Relaxed structures from a DFT study of Al(CH3CH(CH2)CH3)2Br adsorbed on Al/Sc-terminated Al3Sc(111)

They can include metastable forms and reference structures, such as a clean host or a free molecule. Learned potentials proposed many of the starting structures, and made any amorphous part.

A slab (Al85BrC8H18Sc28), relaxed in rev-vdW-DF2 with the first 56 atoms held:
140
Lattice="15.3199 0 0 -7.66 13.2674 0 0 0 27.5" pbc="T T F"
Sc 0 0 6
Al 7.66 0 6
Al 2.736 0.948 6
Al 10.396 0.948 6
Sc 5.471 1.895 6
Al 13.131 1.895 6
Al 0.547 2.843 6
Al 8.207 2.843 6
Al 3.283 3.791 6
Sc 10.943 3.791 6
Al -1.641 4.738 6
Al 6.019 4.738 6
Sc 1.094 5.686 6
Al 8.754 5.686 6
Al -3.83 6.634 6
Al 3.83 6.634 6
Al -1.094 7.581 6
Sc 6.566 7.581 6
Al 1.641 8.529 6
Al 9.301 8.529 6
Sc -3.283 9.477 6
Al 4.377 9.477 6
Al -0.547 10.424 6
Al 7.113 10.424 6
Al -5.471 11.372 6
Sc 2.189 11.372 6
Al -2.736 12.32 6
Al 4.924 12.32 6
Al 6.019 0.316 8.364
Al 13.678 0.316 8.364
Al 1.094 1.264 8.364
Sc 8.754 1.264 8.364
Al 3.83 2.211 8.364
Al 11.49 2.211 8.364
Sc -1.094 3.159 8.364
Al 6.566 3.159 8.364
Al 1.641 4.107 8.364
Al 9.301 4.107 8.364
Sc 4.377 5.054 8.364
Al 12.037 5.054 8.364
Al -0.547 6.002 8.364
Al 7.113 6.002 8.364
Al 2.189 6.95 8.364
Sc 9.848 6.95 8.364
Al -2.736 7.897 8.364
Al 4.924 7.897 8.364
Sc 0 8.845 8.364
Al 7.66 8.845 8.364
Al -4.924 9.793 8.364
Al 2.736 9.793 8.364
Al -2.189 10.74 8.364
Sc 5.471 10.74 8.364
Al 0.547 11.688 8.364
Al 8.207 11.688 8.364
Sc -4.377 12.636 8.364
Al 3.283 12.636 8.364
Sc 12.037 0.637 10.723
Sc 2.192 2.537 10.72
Sc 7.662 4.426 10.723
Sc -2.184 6.319 10.718
Sc 3.283 8.218 10.722
Sc 8.757 10.106 10.691
Sc -1.093 12.011 10.72
Al 4.355 0.612 10.78
Al -0.544 1.585 10.807
Al 7.148 1.581 10.78
Al 9.827 2.509 10.78
Al 4.919 3.511 10.778
Al 12.62 3.474 10.775
Al -0.02 4.404 10.779
Al 2.773 5.373 10.782
Al 10.388 5.409 10.779
Al 5.454 6.299 10.783
Al 0.536 7.301 10.78
Al 8.237 7.259 10.769
Al -4.38 8.203 10.784
Al -1.619 9.158 10.799
Al 6.007 9.184 10.761
Al 1.072 10.089 10.78
Al -3.829 11.072 10.778
Al 3.867 11.052 10.782
Al 6.563 11.998 10.811
Al -6 12.949 10.817
Al 1.631 12.984 10.776
Sc 5.48 1.911 13.07
Sc 10.937 3.804 13.065
Sc 1.098 5.704 13.069
Sc 6.571 7.596 13.078
Al 9.297 8.513 13.145
Sc 2.184 11.378 13.068
Al 2.783 0.948 13.2
Al 13.121 1.974 13.191
Al 0.523 2.906 13.199
Al 11.469 6.636 13.236
Sc -3.293 9.491 13.169
Al 4.391 9.505 13.245
Al -0.527 10.413 13.231
Al 7.113 10.428 13.188
Al -5.473 11.384 13.194
Al 4.892 12.276 13.194
Al -2.758 12.352 13.212
Sc -0.004 0.01 13.283
Al 7.672 0.027 13.264
Al 10.378 0.964 13.267
Al 8.214 2.832 13.261
Al 3.297 3.823 13.267
Al -1.637 4.741 13.269
Al 6.01 4.76 13.269
Al 8.769 5.718 13.257
Al 3.84 6.626 13.26
Al -1.082 7.606 13.258
Al 1.624 8.543 13.263
H 6.927 8.317 15.301
H -4.251 9.098 15.416
H -2.824 10.23 15.54
Al 8.507 11.186 15.701
Br 15.149 0.202 15.955
C -3.506 9.555 16.103
H -4.453 12.203 16.103
H 9.16 8.129 16.336
H 6.125 10.495 16.302
C 7.009 8.519 16.405
H -2.892 8.738 16.511
C 7.097 10.04 16.57
H 4.845 8.42 16.67
C -5.081 11.497 16.679
H 8.181 6.71 16.769
H 5.672 6.855 16.892
C 8.266 7.801 16.892
C 5.754 7.941 17.064
C -4.209 10.35 17.21
H -5.444 12.079 17.551
H 7.239 10.259 17.651
H -2.48 11.59 17.679
H -4.851 9.64 17.763
H 8.435 8.014 17.961
H 5.783 8.114 18.152
C -3.15 10.878 18.189
H -2.533 10.063 18.599
H -3.622 11.407 19.03

A slab (Al85BrC8H18Sc28), relaxed in rev-vdW-DF2 with the first 56 atoms held:
140
Lattice="15.3199 0 0 -7.66 13.2674 0 0 0 27.5" pbc="T T F"
Sc 0 0 6
Al 7.66 0 6
Al 2.736 0.948 6
Al 10.396 0.948 6
Sc 5.471 1.895 6
Al 13.131 1.895 6
Al 0.547 2.843 6
Al 8.207 2.843 6
Al 3.283 3.791 6
Sc 10.943 3.791 6
Al -1.641 4.738 6
Al 6.019 4.738 6
Sc 1.094 5.686 6
Al 8.754 5.686 6
Al -3.83 6.634 6
Al 3.83 6.634 6
Al -1.094 7.581 6
Sc 6.566 7.581 6
Al 1.641 8.529 6
Al 9.301 8.529 6
Sc -3.283 9.477 6
Al 4.377 9.477 6
Al -0.547 10.424 6
Al 7.113 10.424 6
Al -5.471 11.372 6
Sc 2.189 11.372 6
Al -2.736 12.32 6
Al 4.924 12.32 6
Al 6.019 0.316 8.364
Al 13.678 0.316 8.364
Al 1.094 1.264 8.364
Sc 8.754 1.264 8.364
Al 3.83 2.211 8.364
Al 11.49 2.211 8.364
Sc -1.094 3.159 8.364
Al 6.566 3.159 8.364
Al 1.641 4.107 8.364
Al 9.301 4.107 8.364
Sc 4.377 5.054 8.364
Al 12.037 5.054 8.364
Al -0.547 6.002 8.364
Al 7.113 6.002 8.364
Al 2.189 6.95 8.364
Sc 9.848 6.95 8.364
Al -2.736 7.897 8.364
Al 4.924 7.897 8.364
Sc 0 8.845 8.364
Al 7.66 8.845 8.364
Al -4.924 9.793 8.364
Al 2.736 9.793 8.364
Al -2.189 10.74 8.364
Sc 5.471 10.74 8.364
Al 0.547 11.688 8.364
Al 8.207 11.688 8.364
Sc -4.377 12.636 8.364
Al 3.283 12.636 8.364
Sc 12.039 0.632 10.721
Sc 2.189 2.529 10.723
Sc 7.652 4.417 10.709
Sc -2.188 6.323 10.728
Sc 3.286 8.217 10.726
Sc 8.758 10.11 10.727
Sc -1.09 12.009 10.721
Al 4.357 0.613 10.775
Al -0.556 1.612 10.778
Al 7.152 1.575 10.779
Al 9.837 2.509 10.795
Al 4.91 3.503 10.774
Al 12.604 3.474 10.789
Al -0.02 4.398 10.781
Al 2.767 5.367 10.78
Al 10.383 5.381 10.771
Al 5.446 6.297 10.777
Al 0.54 7.301 10.778
Al 8.233 7.254 10.756
Al -4.394 8.195 10.809
Al -1.623 9.166 10.798
Al 6.012 9.186 10.774
Al 1.076 10.087 10.779
Al -3.827 11.071 10.796
Al 3.867 11.052 10.781
Al 6.544 11.982 10.779
Al -5.982 12.95 10.777
Al 1.637 12.986 10.778
Sc -0.001 0.009 13.067
Sc 5.474 1.908 13.064
Sc 1.108 5.688 13.07
Sc 6.569 7.586 13.074
Sc 2.201 11.379 13.068
Al 13.157 1.908 13.234
Al 8.203 2.816 13.227
Sc 10.944 3.8 13.161
Al -1.607 4.717 13.217
Al 5.999 4.747 13.245
Al 8.751 5.708 13.15
Al 11.479 6.63 13.173
Al -1.027 7.597 13.205
Al 9.292 8.502 13.178
Sc -3.284 9.482 13.246
Al -0.491 10.41 13.196
Al 7.09 10.442 13.249
Al -5.478 11.445 13.199
Al -2.757 12.379 13.192
Al 7.676 0.02 13.269
Al 2.745 0.945 13.266
Al 10.379 0.953 13.254
Al 0.535 2.851 13.264
Al 3.3 3.814 13.262
Al 3.846 6.619 13.268
Al 1.639 8.541 13.267
Al 4.395 9.499 13.267
Al 4.931 12.306 13.262
H 7.363 7.575 15.301
H 10.12 4.393 15.415
H 11.813 3.713 15.517
Al 10.647 7.664 15.673
Br -3.226 9.696 15.932
H -2.602 6.12 16.013
C 10.899 3.982 16.092
H 8.348 5.556 16.322
H 8.85 9.368 16.28
C 7.594 7.607 16.401
H 10.5 3.05 16.519
C 8.952 8.3 16.549
C -3.509 6.32 16.616
H 6.415 9.423 16.682
H 6.632 5.679 16.771
C 7.617 6.159 16.886
H 5.489 7.917 16.918
C 6.469 8.396 17.076
C 11.268 4.999 17.178
H -3.153 6.936 17.467
H -2.101 4.125 17.601
H 9.225 8.294 17.626
H 10.349 5.209 17.756
H 7.895 6.119 17.952
C 12.283 4.357 18.136
H 6.648 8.459 18.162
H 11.896 3.42 18.567
H -2.79 5.038 18.963

A slab (Al85BrC8H18Sc28), relaxed in rev-vdW-DF2 with the first 56 atoms held:
140
Lattice="15.3199 0 0 -7.66 13.2674 0 0 0 27.5" pbc="T T F"
Sc 0 0 6
Al 7.66 0 6
Al 2.736 0.948 6
Al 10.396 0.948 6
Sc 5.471 1.895 6
Al 13.131 1.895 6
Al 0.547 2.843 6
Al 8.207 2.843 6
Al 3.283 3.791 6
Sc 10.943 3.791 6
Al -1.641 4.738 6
Al 6.019 4.738 6
Sc 1.094 5.686 6
Al 8.754 5.686 6
Al -3.83 6.634 6
Al 3.83 6.634 6
Al -1.094 7.581 6
Sc 6.566 7.581 6
Al 1.641 8.529 6
Al 9.301 8.529 6
Sc -3.283 9.477 6
Al 4.377 9.477 6
Al -0.547 10.424 6
Al 7.113 10.424 6
Al -5.471 11.372 6
Sc 2.189 11.372 6
Al -2.736 12.32 6
Al 4.924 12.32 6
Al 6.019 0.316 8.364
Al 13.678 0.316 8.364
Al 1.094 1.264 8.364
Sc 8.754 1.264 8.364
Al 3.83 2.211 8.364
Al 11.49 2.211 8.364
Sc -1.094 3.159 8.364
Al 6.566 3.159 8.364
Al 1.641 4.107 8.364
Al 9.301 4.107 8.364
Sc 4.377 5.054 8.364
Al 12.037 5.054 8.364
Al -0.547 6.002 8.364
Al 7.113 6.002 8.364
Al 2.189 6.95 8.364
Sc 9.848 6.95 8.364
Al -2.736 7.897 8.364
Al 4.924 7.897 8.364
Sc 0 8.845 8.364
Al 7.66 8.845 8.364
Al -4.924 9.793 8.364
Al 2.736 9.793 8.364
Al -2.189 10.74 8.364
Sc 5.471 10.74 8.364
Al 0.547 11.688 8.364
Al 8.207 11.688 8.364
Sc -4.377 12.636 8.364
Al 3.283 12.636 8.364
Sc 12.037 0.634 10.727
Sc 2.188 2.529 10.721
Sc 7.66 4.428 10.723
Sc -2.189 6.317 10.722
Sc 3.283 8.214 10.724
Sc 8.75 10.108 10.722
Sc -1.085 12.013 10.698
Al 4.361 0.621 10.765
Al -0.559 1.609 10.777
Al 7.143 1.584 10.777
Al 9.825 2.505 10.782
Al 4.918 3.502 10.782
Al 12.617 3.468 10.781
Al -0.02 4.398 10.78
Al 2.769 5.365 10.781
Al 10.384 5.401 10.777
Al 5.45 6.295 10.781
Al 0.537 7.3 10.78
Al 8.242 7.259 10.78
Al -4.378 8.214 10.811
Al -1.627 9.165 10.811
Al 6.005 9.189 10.778
Al 1.081 10.089 10.763
Al -3.827 11.07 10.815
Al 3.864 11.053 10.781
Al 6.541 11.982 10.78
Al -5.983 12.947 10.78
Al 1.639 12.98 10.768
Sc 15.309 0.006 13.069
Sc 5.469 1.888 13.088
Sc 10.938 3.783 13.068
Sc 1.097 5.685 13.071
Sc 6.554 7.577 13.068
Sc 2.183 11.374 13.067
Al 7.674 0.023 13.191
Al 2.732 0.923 13.219
Al 11.439 6.595 13.199
Al -1.039 7.586 13.204
Al 1.62 8.538 13.25
Al 9.265 8.475 13.198
Al -0.54 10.423 13.187
Al -5.493 11.432 13.198
Al -2.734 12.323 13.188
Al 10.369 0.949 13.264
Al 13.143 1.916 13.261
Al 8.208 2.823 13.262
Al 0.527 2.85 13.265
Al 3.292 3.81 13.254
Al -1.642 4.719 13.265
Al 5.997 4.734 13.267
Al 8.757 5.694 13.271
Al 3.833 6.612 13.259
Sc -3.288 9.481 13.282
Al 4.384 9.496 13.266
Al 7.087 10.427 13.267
Al 4.92 12.301 13.266
H 5.162 1.165 15.318
Al -1.962 11.297 15.718
H 0.588 11.469 15.912
Br -3.462 9.326 15.969
H 0.111 9.78 16.102
H -4.037 12.685 16.311
C 5.137 0.972 16.427
C -0.147 10.81 16.42
H 7.291 0.573 16.48
H 3.132 1.823 16.586
C -2.976 12.784 16.607
H 6.855 2.267 16.803
H 4.442 3.007 16.843
C 6.545 1.223 16.965
C 4.134 1.964 17.022
H -2.943 12.544 17.69
H 2.168 11.451 17.787
C 0.05 10.929 17.945
H 6.576 1.024 18.049
H 1.856 9.713 18.012
H 4.052 1.812 18.11
C 1.526 10.723 18.307
H -0.232 11.951 18.259
H -0.619 8.906 18.389
H -1.904 10.123 18.537
C -0.832 9.939 18.709
H 1.695 10.832 19.391
H -0.65 10.002 19.792
